Relaxed point defects in HfTi2C2 (R-3m)

Each is one defect in a periodic cell, named by the atoms that it adds and removes. Nearby atoms may have rearranged, and its site needn't be the most stable one. Unless it was free, the lattice is the bulk crystal's, which may come from another functional.

One interstitial Cu atom (C26CuHf13Ti26, net moment 3 μB), relaxed in r2SCAN with the lattice free:
66
Lattice="-4.7664 -4.5865 7.6429 -6.3553 1.8346 -7.6428 1.5888 -6.4211 -7.6429" pbc="T T T"
Cu -6.338 -5.497 -11.474
Ti -4.641 -4.52 -10.079
C -6.338 -5.497 -9.102
C -3.136 -5.509 -9.058
C -4.749 -2.719 -9.066
Hf -7.923 -6.41 -7.661
Hf -4.756 -6.413 -7.661
Hf -6.336 -3.669 -7.661
Hf -4.735 -0.912 -7.669
Hf -1.566 -6.416 -7.644
Hf -3.153 -3.651 -7.636
C -9.493 -7.317 -6.247
C -6.337 -7.33 -6.229
C -3.185 -7.32 -6.247
C 0.017 -7.332 -6.204
C -7.926 -4.582 -6.229
C -4.751 -4.58 -6.229
C -1.595 -4.567 -6.239
C -6.337 -1.855 -6.247
C -3.16 -1.827 -6.224
C -4.727 0.937 -6.239
Ti -7.916 -8.239 -5.174
Ti -4.751 -8.248 -5.175
Ti -9.514 -5.497 -5.175
Ti -6.338 -5.497 -5.182
Ti -3.175 -5.493 -5.174
Ti 0.019 -5.373 -5.226
Ti -7.924 -2.76 -5.174
Ti -4.75 -2.747 -5.175
Ti -1.566 -2.735 -5.166
Ti -6.232 -0.057 -5.226
Ti -3.154 -0.003 -5.166
Ti -6.337 -9.168 -2.487
Ti -3.172 -9.176 -2.488
Ti -7.915 -6.414 -2.496
Ti -4.756 -6.405 -2.496
Ti -9.518 -3.663 -2.487
Ti -6.344 -3.673 -2.496
Ti -3.16 -3.661 -2.487
Ti 0.014 -3.648 -2.488
Ti -4.735 -0.915 -2.488
Ti -1.572 -0.911 -2.48
Ti -1.678 -6.351 -2.436
Ti -7.929 -1.035 -2.436
C -4.75 -10.085 -1.433
C -6.339 -7.331 -1.438
C -3.184 -7.345 -1.423
C -7.926 -4.58 -1.438
C -4.75 -4.581 -1.438
C -1.574 -4.553 -1.415
C -9.539 -1.843 -1.415
C -6.316 -1.841 -1.423
C -3.159 -1.828 -1.433
C 0.016 -1.826 -1.433
Hf -4.756 -8.236 -0.026
Hf -6.338 -5.497 -0.01
Hf -3.175 -5.496 0.007
Hf -11.109 -2.75 -0.001
Hf -7.921 -2.758 0.007
Hf -4.757 -2.757 -0.026
Hf -1.574 -2.739 -0.001
C -4.751 -6.414 1.419
C -6.338 -3.664 1.419
C -3.161 -3.689 1.404
Ti -3.269 -1.888 2.417
Ti -4.761 -4.58 2.477
